Relaxed point defects in Ga27As26N (P1)

Each is one defect in a periodic cell, named by the atoms that it adds and removes. Nearby atoms may have rearranged, and its site needn't be the most stable one. Unless it was free, the lattice is the bulk crystal's, which may come from another functional.

S in place of one As atom (As51Ga54N2S, charge -1), loosely relaxed in r2SCAN:
108
Lattice="-13.7637 0.0011 0.0001 -5.7343 13.1321 0.0014 -1.1463 -5.314 -13.2642" pbc="T T T"
Ga -8.038 -5.283 -13.249
As -6.838 5.513 -12.976
As -13.78 5.429 -12.859
Ga -18.325 4.669 -12.777
Ga -11.46 4.69 -12.764
As -4.58 2.258 -12.387
Ga -9.145 1.495 -12.26
As -11.454 2.284 -12.347
Ga -16.038 1.444 -12.25
As -16.062 -0.937 -11.753
Ga -13.733 -1.73 -11.721
Ga -6.869 -1.735 -11.696
As -9.179 -0.886 -11.663
As -13.77 -4.161 -11.417
As -6.901 -4.166 -11.397
Ga -17.202 8.182 -11.3
Ga -10.316 8.219 -11.298
Ga -7.981 5.047 -10.908
As -17.199 5.76 -10.913
As -10.3 5.788 -10.914
Ga -14.928 4.897 -10.746
S -7.935 2.73 -10.644
Ga -5.782 1.776 -10.317
As -14.937 2.465 -10.342
Ga -12.6 1.75 -10.231
As -12.637 -0.66 -9.819
As -5.807 -0.617 -9.798
Ga -3.361 -1.263 -9.511
As -3.437 -3.77 -9.434
Ga -10.25 -1.403 -9.426
As -16.06 9.272 -9.429
Ga -13.776 8.411 -9.296
Ga -6.905 8.442 -9.324
As -6.874 6.01 -8.963
As -13.719 5.99 -8.945
Ga -11.409 5.135 -8.811
Ga -18.331 5.197 -8.829
As -11.272 2.722 -8.455
Ga -8.948 1.327 -8.438
As -4.596 2.766 -8.431
Ga -16.106 1.686 -8.28
N -2.343 -0.352 -7.975
Ga -14.149 -1.019 -7.874
Ga -7.311 -1.081 -7.832
N -9.3 -0.697 -7.828
As -19.574 9.646 -7.517
As -12.677 9.606 -7.492
Ga -17.258 8.78 -7.369
Ga -10.364 8.784 -7.385
As -17.236 6.356 -6.994
As -10.334 6.37 -6.999
Ga -14.949 5.484 -6.902
Ga -8.061 5.473 -6.875
As -8.113 3.062 -6.569
As -14.942 3.045 -6.537
Ga -12.586 2.335 -6.436
Ga -5.821 2.351 -6.339
Ga -3.353 -0.78 -6.24
Ga -10.28 -0.941 -6.146
As -12.651 -0.091 -6.116
As -5.772 -0.084 -6.124
As -9.168 9.943 -5.607
As -16.087 9.831 -5.517
Ga -13.802 9.006 -5.416
Ga -6.906 9.048 -5.433
As -6.896 6.637 -5.052
As -13.792 6.593 -5.043
Ga -11.478 5.841 -4.914
Ga -4.602 5.838 -4.896
As -11.467 3.438 -4.546
As -4.589 3.431 -4.515
Ga -16.042 2.647 -4.392
Ga -9.151 2.654 -4.422
As -9.189 0.211 -4.195
As -2.311 0.22 -4.19
Ga -6.869 -0.569 -3.99
Ga -13.749 -0.54 -3.989
As -12.636 10.151 -3.584
As -5.75 10.173 -3.593
Ga -10.32 9.413 -3.493
Ga -17.224 9.364 -3.427
As -17.205 6.954 -3.059
As -10.316 6.989 -3.094
Ga -14.909 6.146 -2.924
Ga -8.032 6.148 -2.949
As -14.916 3.747 -2.506
As -8.042 3.749 -2.51
Ga -12.597 2.987 -2.445
Ga -5.741 2.951 -2.418
As -5.758 0.523 -2.101
As -12.598 0.575 -2.139
Ga -3.449 -0.256 -2.05
Ga -10.293 -0.233 -2.045
As -16.045 10.49 -1.606
As -9.18 10.479 -1.613
Ga -13.757 9.665 -1.474
Ga -6.883 9.677 -1.5
As -13.749 7.258 -1.083
As -6.877 7.264 -1.104
Ga -11.43 6.498 -0.964
Ga -4.581 6.462 -0.964
As -11.458 4.083 -0.57
As -4.603 4.059 -0.554
Ga -2.298 3.273 -0.382
Ga -9.142 3.322 -0.346
As -2.299 0.847 -0.165
As -9.176 0.87 -0.138
Ga -13.741 0.102 -0.048

S in place of one As atom (As51Ga54N2S, atomic moments summing to 0.6 μB), loosely relaxed in r2SCAN:
108
Lattice="-13.7637 0.0011 0.0001 -5.7343 13.1321 0.0014 -1.1463 -5.314 -13.2642" pbc="T T T"
Ga -8.025 -5.29 -13.254
As -13.776 5.422 -12.86
As -6.866 5.438 -12.911
Ga -18.324 4.67 -12.769
Ga -11.461 4.675 -12.768
As -11.451 2.267 -12.352
As -4.6 2.257 -12.39
Ga -9.159 1.442 -12.258
Ga -16.057 1.434 -12.248
As -16.058 -0.947 -11.761
Ga -13.733 -1.744 -11.73
Ga -6.848 -1.749 -11.722
As -9.17 -0.931 -11.717
As -13.772 -4.172 -11.415
As -6.883 -4.176 -11.404
Ga -17.194 8.205 -11.298
Ga -10.3 8.202 -11.299
As -17.191 5.775 -10.912
As -10.305 5.761 -10.906
Ga -8.012 4.954 -10.821
Ga -14.928 4.9 -10.75
S -8.02 2.552 -10.434
Ga -12.631 1.728 -10.273
Ga -5.746 1.736 -10.303
As -14.947 2.465 -10.35
As -12.638 -0.662 -9.829
As -5.771 -0.646 -9.815
Ga -10.228 -1.324 -9.478
Ga -3.326 -1.286 -9.513
As -16.054 9.331 -9.436
As -9.164 9.345 -9.432
Ga -13.783 8.444 -9.31
Ga -6.901 8.428 -9.325
As -13.75 6.022 -8.946
As -6.86 5.989 -8.947
Ga -18.307 5.2 -8.825
Ga -11.444 5.198 -8.815
As -11.392 2.774 -8.457
As -4.568 2.765 -8.439
Ga -9.182 1.596 -8.278
Ga -16.087 1.672 -8.28
N -2.328 -0.363 -7.977
Ga -7.265 -1.051 -7.853
Ga -14.137 -1.031 -7.875
N -9.222 -0.441 -7.945
As -19.576 9.635 -7.515
As -12.679 9.628 -7.501
Ga -17.252 8.804 -7.385
Ga -10.365 8.796 -7.386
As -17.229 6.376 -6.993
As -10.339 6.372 -6.997
Ga -14.95 5.493 -6.894
Ga -8.064 5.495 -6.882
As -8.076 3.067 -6.55
As -14.956 3.051 -6.531
Ga -12.626 2.33 -6.39
Ga -5.772 2.331 -6.354
Ga -10.227 -0.843 -6.218
Ga -3.33 -0.788 -6.237
As -12.641 -0.089 -6.122
As -5.745 -0.087 -6.126
As -16.066 9.904 -5.572
As -9.167 9.94 -5.605
Ga -13.8 9.026 -5.428
Ga -6.911 9.039 -5.431
As -13.789 6.608 -5.044
As -6.904 6.628 -5.039
Ga -11.481 5.843 -4.91
Ga -4.602 5.844 -4.902
As -11.471 3.434 -4.536
As -4.587 3.435 -4.523
Ga -16.044 2.641 -4.384
Ga -9.169 2.633 -4.408
As -9.179 0.207 -4.192
As -2.295 0.215 -4.191
Ga -13.738 -0.559 -3.987
Ga -6.856 -0.571 -3.993
As -12.636 10.152 -3.585
As -5.749 10.159 -3.588
Ga -17.205 9.398 -3.464
Ga -10.322 9.411 -3.492
As -17.198 6.976 -3.082
As -10.325 6.987 -3.088
Ga -14.91 6.145 -2.93
Ga -8.044 6.145 -2.934
As -14.909 3.744 -2.509
As -8.038 3.744 -2.524
Ga -5.737 2.943 -2.43
Ga -12.603 2.953 -2.431
Ga -3.439 -0.267 -2.054
As -12.609 0.534 -2.114
As -5.746 0.519 -2.106
Ga -10.3 -0.253 -2.044
As -16.046 10.479 -1.606
As -9.177 10.469 -1.612
Ga -13.756 9.659 -1.474
Ga -6.882 9.664 -1.491
As -13.761 7.253 -1.08
As -6.875 7.257 -1.086
Ga -11.445 6.484 -0.966
Ga -4.576 6.462 -0.987
As -11.46 4.071 -0.574
As -4.59 4.056 -0.576
Ga -9.156 3.285 -0.382
Ga -2.288 3.256 -0.391
As -2.292 0.83 -0.164
As -9.168 0.85 -0.148
Ga -13.754 0.044 -0.011

S in place of one As atom (As129Ga135N5S, charge +1), relaxed in r2SCAN:
270
Lattice="-6.8831 -7.817 13.2629 -12.6162 13.1326 0.0014 -14.9099 -5.3128 -13.2642" pbc="T T T"
Ga -14.917 -5.286 -13.248
As -13.769 -4.17 -11.411
As -24.075 5.777 -10.914
Ga -21.81 4.891 -10.76
As -21.83 2.462 -10.351
Ga -19.512 1.728 -10.298
As -19.513 -0.657 -9.823
Ga -17.087 -1.299 -9.507
As -17.186 -3.789 -9.43
Ga -14.924 -4.699 -9.315
As -27.511 6.007 -8.966
As -20.626 6.005 -8.954
Ga -25.2 5.191 -8.831
Ga -18.314 5.19 -8.832
As -25.189 2.758 -8.445
As -18.308 2.755 -8.442
Ga -22.961 1.67 -8.278
Ga -16.079 1.672 -8.281
N -22.973 -0.366 -7.978
N -16.089 -0.364 -7.978
Ga -21.021 -1.037 -7.876
Ga -14.138 -1.036 -7.88
As -20.725 -3.49 -7.508
As -13.837 -3.491 -7.512
Ga -18.402 -4.33 -7.393
Ga -11.515 -4.335 -7.396
As -18.382 -6.76 -7.007
As -24.115 6.372 -7.006
As -17.232 6.373 -7
Ga -16.101 -7.641 -6.912
Ga -21.835 5.49 -6.906
As -28.726 3.054 -6.533
As -21.847 3.054 -6.527
As -14.961 3.062 -6.522
Ga -26.405 2.334 -6.37
Ga -19.527 2.334 -6.368
Ga -12.644 2.335 -6.374
Ga -23.977 -0.791 -6.243
Ga -17.096 -0.794 -6.245
Ga -10.213 -0.796 -6.248
As -26.405 -0.085 -6.13
As -19.522 -0.085 -6.127
As -12.64 -0.083 -6.13
As -24.089 -3.192 -5.607
As -17.201 -3.197 -5.609
As -10.318 -3.196 -5.611
Ga -21.834 -4.102 -5.433
Ga -14.947 -4.109 -5.438
Ga -20.682 9.021 -5.438
As -21.825 -6.52 -5.054
As -14.944 -6.525 -5.06
As -20.677 6.607 -5.053
Ga -19.515 -7.286 -4.912
Ga -25.25 5.848 -4.912
Ga -18.369 5.841 -4.91
As -19.508 -9.697 -4.527
As -25.243 3.441 -4.528
As -18.359 3.436 -4.524
As -11.474 3.437 -4.53
Ga -29.815 2.645 -4.394
Ga -22.939 2.64 -4.389
Ga -16.056 2.634 -4.391
Ga -9.168 2.635 -4.396
As -29.817 0.219 -4.203
As -22.942 0.215 -4.201
As -16.063 0.212 -4.203
As -9.181 0.214 -4.202
Ga -27.496 -0.579 -3.99
Ga -20.622 -0.576 -3.99
Ga -13.743 -0.578 -3.994
Ga -6.862 -0.575 -3.992
As -27.555 -2.986 -3.587
As -20.671 -2.983 -3.589
As -13.789 -2.985 -3.593
As -6.911 -2.983 -3.592
Ga -25.235 -3.726 -3.494
Ga -18.354 -3.723 -3.496
Ga -11.471 -3.721 -3.495
Ga -17.222 9.397 -3.487
As -18.358 -6.145 -3.094
As -24.091 6.989 -3.095
As -17.211 6.981 -3.087
Ga -22.954 -6.982 -2.946
Ga -16.074 -6.985 -2.95
Ga -21.809 6.146 -2.945
Ga -14.933 6.136 -2.948
As -28.685 3.747 -2.52
As -21.805 3.747 -2.517
As -14.919 3.742 -2.519
As -8.047 3.752 -2.522
Ga -20.653 -10.191 -2.436
Ga -26.381 2.946 -2.429
Ga -19.504 2.942 -2.428
Ga -12.615 2.937 -2.432
Ga -30.947 -0.262 -2.06
Ga -24.078 -0.279 -2.059
Ga -17.199 -0.275 -2.058
Ga -10.317 -0.275 -2.056
As -26.386 0.522 -2.11
As -19.507 0.521 -2.106
As -12.626 0.517 -2.111
As -5.752 0.524 -2.109
Ga -3.445 -0.259 -2.045
As -24.096 -2.671 -1.613
As -17.211 -2.667 -1.614
As -10.326 -2.668 -1.614
As -16.051 10.474 -1.635
Ga -28.681 -3.482 -1.484
Ga -21.795 -3.473 -1.48
Ga -14.913 -3.476 -1.482
Ga -8.029 -3.478 -1.479
Ga -13.769 9.652 -1.465
As -21.801 -5.88 -1.1
As -14.919 -5.882 -1.105
As -20.655 7.249 -1.098
As -13.752 7.248 -1.127
Ga -26.369 -6.652 -0.982
Ga -19.494 -6.655 -0.987
Ga -12.608 -6.649 -0.985
Ga -18.35 6.477 -0.976
Ga -11.449 6.466 -0.969
As -19.499 -9.075 -0.585
As -25.23 4.068 -0.582
As -18.35 4.063 -0.58
As -11.463 4.056 -0.582
Ga -24.082 -9.867 -0.391
Ga -17.199 -9.877 -0.4
Ga -22.936 3.25 -0.397
Ga -16.053 3.254 -0.395
Ga -9.163 3.254 -0.392
As -29.818 0.83 -0.165
As -22.939 0.825 -0.166
As -16.058 0.83 -0.165
As -9.178 0.829 -0.165
As -2.302 0.834 -0.157
Ga -27.519 0.015 0
Ga -20.641 0.013 0.006
Ga -13.761 0.013 0.002
Ga -6.881 0.016 0.007
As -27.555 -2.399 0.391
As -20.664 -2.402 0.398
As -13.779 -2.403 0.394
As -6.887 -2.401 0.387
As -12.621 10.74 0.38
Ga -25.236 -3.157 0.497
Ga -18.351 -3.158 0.494
Ga -11.464 -3.158 0.495
Ga -17.187 9.971 0.495
Ga -10.314 9.965 0.511
As -25.232 -5.566 0.881
As -18.346 -5.57 0.873
As -11.461 -5.567 0.876
As -17.193 7.564 0.874
As -10.316 7.559 0.886
Ga -22.932 -6.381 1.003
Ga -16.049 -6.386 0.997
Ga -21.783 6.74 1.004
Ga -8.015 6.744 1.008
Ga -14.894 6.756 0.994
Ga -20.617 -9.562 1.529
As -22.942 -8.763 1.509
As -16.063 -8.766 1.502
Ga -26.352 3.569 1.528
Ga -19.469 3.566 1.532
Ga -12.584 3.564 1.533
Ga -5.703 3.566 1.536
As -21.795 4.36 1.506
As -14.908 4.372 1.497
As -8.03 4.365 1.51
As -26.387 1.144 1.846
As -12.627 1.14 1.848
As -19.507 1.144 1.858
As -5.749 1.141 1.853
Ga -30.951 0.389 1.962
Ga -24.072 0.388 1.959
Ga -17.194 0.384 1.956
Ga -10.312 0.389 1.961
Ga -3.435 0.391 1.973
As -24.08 -2.039 2.347
As -17.193 -2.045 2.342
As -10.308 -2.042 2.341
As -3.434 -2.044 2.347
Ga -21.817 -2.929 2.5
Ga -14.928 -2.928 2.499
Ga -8.044 -2.925 2.497
Ga -13.791 10.203 2.496
As -21.827 -5.357 2.91
As -14.95 -5.359 2.905
As -8.065 -5.358 2.905
As -13.801 7.775 2.906
Ga -19.512 -6.094 2.954
Ga -12.633 -6.09 2.954
Ga -18.364 7.044 2.958
Ga -11.484 7.039 2.972
As -19.515 -8.477 3.434
As -12.636 -8.473 3.432
As -18.365 4.661 3.435
As -11.485 4.655 3.437
Ga -22.83 4.016 3.749
Ga -17.089 -9.12 3.751
As -29.798 1.523 3.831
As -22.919 1.525 3.831
As -16.036 1.528 3.818
As -9.164 1.52 3.831
Ga -15.938 4.019 3.75
Ga -9.057 4.008 3.757
Ga -27.531 0.61 3.945
Ga -13.775 0.61 3.944
Ga -20.659 0.609 3.954
Ga -6.898 0.611 3.952
As -20.629 -1.813 4.308
As -13.742 -1.813 4.303
As -6.867 -1.815 4.307
Ga -18.316 -2.636 4.419
Ga -11.428 -2.631 4.426
Ga -4.556 -2.635 4.436
As -18.311 -5.068 4.813
As -11.43 -5.066 4.813
As -17.167 8.057 4.825
Ga -16.079 -6.152 4.978
Ga -9.201 -6.144 4.978
Ga -14.934 6.985 4.984
N -16.09 -8.187 5.281
N -14.943 4.949 5.284
N -21.831 4.951 5.279
Ga -14.139 -8.856 5.379
Ga -19.881 4.289 5.371
Ga -12.991 4.278 5.385
As -26.446 1.823 5.757
As -19.559 1.84 5.764
As -12.706 1.824 5.757
Ga -24.123 0.977 5.869
Ga -17.243 0.974 5.851
Ga -10.377 0.983 5.873
As -17.228 -1.448 6.243
As -10.355 -1.446 6.257
Ga -21.836 -2.317 6.356
Ga -14.946 -2.328 6.354
Ga -8.073 -2.322 6.361
As -14.962 -4.766 6.73
As -8.081 -4.766 6.733
Ga -12.641 -5.486 6.889
Ga -18.382 7.641 6.904
Ga -22.837 4.527 7.008
Ga -15.938 4.53 7.021
As -12.642 -7.905 7.132
As -18.379 5.204 7.134
As -16.073 2.125 7.644
As -22.934 2.133 7.676
Ga -20.7 1.194 7.798
Ga -13.803 1.205 7.837
As -20.66 -1.202 8.225
As -13.794 -1.211 8.209
Ga -18.35 -1.979 8.336
Ga -11.479 -1.981 8.352
As -11.471 -4.394 8.736
Ga -9.158 -5.184 8.875
As -9.185 -7.627 9.067
Ga -19.473 4.774 9.276
S -19.513 2.334 9.67
Ga -17.176 1.589 9.768
As -17.231 -0.823 10.169
As -10.33 -0.834 10.17
Ga -14.924 -1.662 10.316
As -8.041 -4.072 10.75
Ga -12.621 -4.868 10.833
As -18.356 5.816 11.169
As -16.083 2.661 11.656
As -13.774 -0.571 12.165
As -11.472 -3.754 12.684

S in place of one As atom (As51Ga54N2S, charge +1), relaxed in HSE06:
108
Lattice="-13.7637 0.0011 0.0001 -5.7343 13.1321 0.0014 -1.1463 -5.314 -13.2642" pbc="T T T"
Ga -14.909 -5.301 -13.261
Ga -8.036 -5.288 -13.244
As -13.768 5.425 -12.88
As -6.9 5.413 -12.879
Ga -18.345 4.652 -12.771
Ga -11.459 4.656 -12.755
As -11.457 2.247 -12.389
As -4.582 2.241 -12.399
Ga -16.048 1.443 -12.267
Ga -9.163 1.428 -12.26
As -9.179 -0.952 -11.755
As -16.059 -0.942 -11.764
Ga -13.736 -1.747 -11.729
Ga -6.855 -1.747 -11.728
As -13.776 -4.172 -11.418
As -6.888 -4.17 -11.402
Ga -17.201 8.206 -11.293
Ga -10.308 8.207 -11.301
As -17.202 5.772 -10.921
As -10.304 5.777 -10.918
Ga -14.945 4.886 -10.771
Ga -8.042 4.888 -10.765
As -14.945 2.459 -10.357
As -8.06 2.456 -10.355
Ga -12.631 1.726 -10.306
Ga -5.745 1.727 -10.307
As -12.635 -0.657 -9.827
As -5.748 -0.657 -9.827
Ga -10.212 -1.299 -9.509
Ga -3.32 -1.293 -9.509
As -16.046 9.341 -9.427
As -9.148 9.345 -9.439
Ga -13.787 8.428 -9.308
Ga -6.887 8.426 -9.317
As -13.747 6.005 -8.971
As -6.861 6.001 -8.957
Ga -18.319 5.179 -8.832
Ga -11.437 5.183 -8.844
As -11.425 2.75 -8.452
As -4.546 2.74 -8.441
Ga -16.077 1.674 -8.278
Ga -9.198 1.667 -8.285
N -9.21 -0.367 -7.983
N -2.322 -0.363 -7.979
Ga -14.139 -1.032 -7.881
Ga -7.267 -1.029 -7.893
As -19.58 9.642 -7.503
As -12.68 9.65 -7.503
Ga -17.251 8.797 -7.386
Ga -10.363 8.788 -7.411
As -17.234 6.367 -7.008
As -10.347 6.362 -7.019
Ga -14.952 5.503 -6.915
Ga -8.068 5.482 -6.91
As -8.082 3.041 -6.528
As -14.958 3.061 -6.526
Ga -12.639 2.341 -6.377
Ga -5.763 2.329 -6.363
Ga -10.219 -0.784 -6.257
Ga -3.321 -0.783 -6.248
As -12.638 -0.079 -6.136
As -5.759 -0.108 -6.136
As -9.19 9.943 -5.622
As -16.051 9.952 -5.591
Ga -13.814 9.012 -5.461
Ga -6.926 9.021 -5.429
As -6.917 6.603 -5.057
As -13.781 6.608 -5.039
Ga -11.471 5.836 -4.925
Ga -4.607 5.843 -4.914
As -11.469 3.43 -4.528
As -4.595 3.434 -4.527
Ga -16.052 2.645 -4.389
Ga -9.16 2.631 -4.385
As -9.18 0.187 -4.195
As -2.287 0.215 -4.208
Ga -13.731 -0.571 -3.995
Ga -6.853 -0.546 -3.993
S -12.636 10.148 -3.589
As -5.767 10.15 -3.593
Ga -17.222 9.399 -3.491
Ga -10.302 9.405 -3.497
As -17.22 6.982 -3.088
As -10.354 6.992 -3.091
Ga -14.941 6.14 -2.947
Ga -8.049 6.158 -2.95
As -14.917 3.744 -2.517
As -8.047 3.751 -2.516
Ga -12.614 2.944 -2.43
Ga -5.747 2.941 -2.437
Ga -3.421 -0.261 -2.063
As -12.626 0.521 -2.109
As -5.74 0.501 -2.096
Ga -10.322 -0.265 -2.044
As -16.059 10.466 -1.634
As -9.202 10.477 -1.613
Ga -13.776 9.654 -1.461
Ga -6.893 9.653 -1.488
As -13.764 7.25 -1.124
As -6.899 7.25 -1.104
Ga -11.461 6.47 -0.97
Ga -4.594 6.464 -0.983
As -4.59 4.046 -0.582
As -11.468 4.056 -0.58
Ga -9.171 3.256 -0.387
Ga -2.288 3.255 -0.392
As -9.184 0.828 -0.156
As -2.294 0.828 -0.165

S in place of one As atom (As51Ga54N2S, atomic moments summing to 0.6 μB), relaxed in HSE06:
108
Lattice="-13.7637 0.0011 0.0001 -5.7343 13.1321 0.0014 -1.1463 -5.314 -13.2642" pbc="T T T"
Ga -8.038 -5.284 -13.237
As -13.767 5.424 -12.88
As -6.895 5.42 -12.887
Ga -18.345 4.644 -12.775
Ga -11.459 4.653 -12.753
As -11.462 2.243 -12.379
As -4.593 2.234 -12.39
Ga -16.055 1.44 -12.271
Ga -9.163 1.423 -12.252
As -9.186 -0.961 -11.765
As -16.056 -0.945 -11.782
Ga -13.737 -1.744 -11.738
Ga -6.854 -1.745 -11.715
As -13.774 -4.172 -11.416
As -6.889 -4.171 -11.392
Ga -17.199 8.198 -11.279
Ga -10.308 8.211 -11.296
As -17.207 5.76 -10.922
As -10.304 5.78 -10.917
Ga -14.945 4.885 -10.769
Ga -8.038 4.889 -10.773
As -14.948 2.456 -10.362
As -8.062 2.472 -10.358
Ga -12.633 1.717 -10.294
Ga -5.753 1.715 -10.294
As -12.646 -0.671 -9.834
As -5.732 -0.669 -9.814
Ga -10.219 -1.288 -9.511
Ga -3.313 -1.283 -9.517
As -9.145 9.347 -9.435
As -16.055 9.35 -9.432
Ga -13.793 8.442 -9.296
Ga -6.886 8.427 -9.315
As -13.753 6.016 -8.969
As -6.86 6 -8.957
Ga -18.318 5.179 -8.827
Ga -11.446 5.188 -8.841
As -11.429 2.768 -8.455
As -4.542 2.74 -8.439
Ga -16.075 1.674 -8.279
Ga -9.206 1.669 -8.292
N -9.228 -0.354 -7.994
N -2.319 -0.361 -7.978
Ga -14.138 -1.028 -7.879
Ga -7.291 -1.02 -7.899
As -19.575 9.645 -7.504
As -12.655 9.652 -7.504
Ga -17.242 8.808 -7.382
Ga -10.361 8.773 -7.407
As -17.237 6.374 -7.001
As -10.333 6.352 -7.017
Ga -14.956 5.506 -6.913
Ga -8.058 5.47 -6.902
As -8.071 3.041 -6.54
As -14.956 3.063 -6.532
Ga -12.638 2.33 -6.383
Ga -5.763 2.306 -6.365
Ga -10.224 -0.776 -6.273
Ga -3.318 -0.772 -6.245
As -12.652 -0.091 -6.124
As -5.745 -0.128 -6.143
As -9.192 9.946 -5.621
As -16.057 9.956 -5.574
Ga -13.817 9.019 -5.477
Ga -6.926 9.03 -5.43
As -6.915 6.615 -5.056
As -13.78 6.613 -5.042
Ga -11.472 5.827 -4.93
Ga -4.611 5.839 -4.91
As -11.466 3.419 -4.532
As -4.596 3.428 -4.533
Ga -16.053 2.641 -4.395
Ga -9.153 2.618 -4.402
As -9.191 0.176 -4.183
As -2.295 0.214 -4.189
Ga -13.739 -0.559 -3.988
Ga -6.857 -0.539 -4.005
S -12.633 10.152 -3.594
As -5.764 10.156 -3.593
Ga -17.22 9.387 -3.488
Ga -10.3 9.409 -3.497
As -17.215 6.969 -3.086
As -10.348 6.991 -3.101
Ga -14.933 6.135 -2.946
Ga -8.043 6.157 -2.95
As -14.92 3.738 -2.522
As -8.049 3.749 -2.535
Ga -12.613 2.945 -2.433
Ga -5.75 2.941 -2.442
Ga -3.432 -0.254 -2.051
As -12.613 0.524 -2.108
As -5.752 0.502 -2.094
Ga -10.305 -0.256 -2.031
As -16.057 10.469 -1.632
As -9.201 10.479 -1.609
Ga -13.775 9.655 -1.465
Ga -6.891 9.651 -1.491
As -6.897 7.246 -1.097
As -13.756 7.25 -1.122
Ga -11.452 6.472 -0.974
Ga -4.593 6.456 -0.983
As -4.602 4.04 -0.581
As -11.461 4.059 -0.586
Ga -9.16 3.262 -0.398
Ga -2.297 3.259 -0.399
As -2.292 0.833 -0.157
As -9.181 0.833 -0.137
Ga -13.758 0.021 -0.002

Se in place of one As atom (As51Ga54N2Se, charge -1), loosely relaxed in r2SCAN:
108
Lattice="-13.7637 0.0011 0.0001 -5.7343 13.1321 0.0014 -1.1463 -5.314 -13.2642" pbc="T T T"
Ga -8.049 -5.284 -13.254
As -6.851 5.498 -12.968
As -13.787 5.428 -12.868
Ga -18.33 4.659 -12.786
Ga -11.468 4.688 -12.774
As -4.568 2.249 -12.404
As -11.485 2.278 -12.366
Ga -16.027 1.437 -12.258
Ga -9.206 1.429 -12.307
As -16.062 -0.946 -11.773
Ga -13.742 -1.737 -11.746
Ga -6.883 -1.746 -11.713
As -9.208 -0.932 -11.669
As -13.781 -4.165 -11.432
As -6.912 -4.169 -11.402
Ga -17.221 8.154 -11.318
Ga -10.326 8.234 -11.307
Ga -8.011 5.089 -10.896
As -17.208 5.738 -10.919
As -10.327 5.804 -10.921
Ga -14.928 4.894 -10.75
Se -8.007 2.658 -10.522
Ga -5.708 1.726 -10.318
As -14.93 2.463 -10.344
Ga -12.592 1.735 -10.235
As -12.676 -0.673 -9.832
As -5.773 -0.655 -9.826
Ga -3.347 -1.281 -9.529
As -16.071 9.229 -9.453
As -3.434 -3.774 -9.442
Ga -10.33 -1.45 -9.433
Ga -13.765 8.417 -9.287
Ga -6.901 8.45 -9.327
As -6.876 6.026 -8.959
As -13.71 5.981 -8.948
Ga -11.394 5.118 -8.808
Ga -4.576 5.182 -8.834
As -11.236 2.689 -8.459
As -4.583 2.755 -8.424
Ga -16.099 1.681 -8.282
Ga -8.839 1.331 -8.247
N -2.359 -0.356 -7.985
Ga -14.172 -1.026 -7.883
Ga -7.366 -0.922 -7.892
N -9.423 -0.709 -7.87
As -19.573 9.649 -7.518
As -12.701 9.701 -7.519
Ga -17.262 8.765 -7.382
Ga -10.404 8.824 -7.403
As -17.242 6.343 -7.002
As -10.349 6.403 -7.008
Ga -14.95 5.481 -6.911
Ga -8.069 5.534 -6.864
As -14.926 3.042 -6.548
As -8.089 3.137 -6.5
Ga -12.571 2.323 -6.441
Ga -3.37 -0.779 -6.251
Ga -5.809 2.36 -6.328
Ga -10.352 -0.959 -6.178
As -12.695 -0.096 -6.119
As -5.78 -0.072 -6.132
As -9.179 9.944 -5.615
Ga -13.799 9.024 -5.452
As -16.097 9.822 -5.53
Ga -6.91 9.071 -5.431
As -13.799 6.607 -5.056
As -6.901 6.666 -5.044
Ga -11.486 5.85 -4.923
Ga -4.611 5.844 -4.904
As -11.48 3.445 -4.546
As -4.575 3.442 -4.515
Ga -16.032 2.647 -4.403
Ga -9.173 2.65 -4.4
As -9.214 0.201 -4.23
As -2.328 0.222 -4.202
Ga -6.888 -0.569 -4.008
Ga -13.769 -0.528 -3.981
As -12.648 10.152 -3.599
As -5.756 10.188 -3.588
Ga -10.33 9.418 -3.5
Ga -17.233 9.366 -3.438
As -17.219 6.958 -3.067
As -10.32 6.992 -3.103
Ga -8.039 6.147 -2.951
Ga -14.922 6.154 -2.94
Ga -12.616 2.989 -2.45
As -8.053 3.746 -2.511
As -14.929 3.756 -2.514
Ga -5.749 2.943 -2.435
Ga -3.465 -0.253 -2.064
Ga -10.303 -0.243 -2.072
As -5.778 0.518 -2.11
As -12.605 0.576 -2.139
As -16.051 10.482 -1.617
As -9.188 10.481 -1.621
Ga -13.76 9.664 -1.484
Ga -6.894 9.673 -1.499
As -13.761 7.257 -1.098
As -6.883 7.257 -1.103
Ga -4.585 6.449 -0.971
Ga -11.448 6.496 -0.983
As -4.618 4.046 -0.571
As -11.461 4.081 -0.587
Ga -9.156 3.296 -0.356
Ga -2.311 3.27 -0.394
As -2.311 0.844 -0.178
As -9.194 0.852 -0.156
Ga -13.755 0.089 -0.055
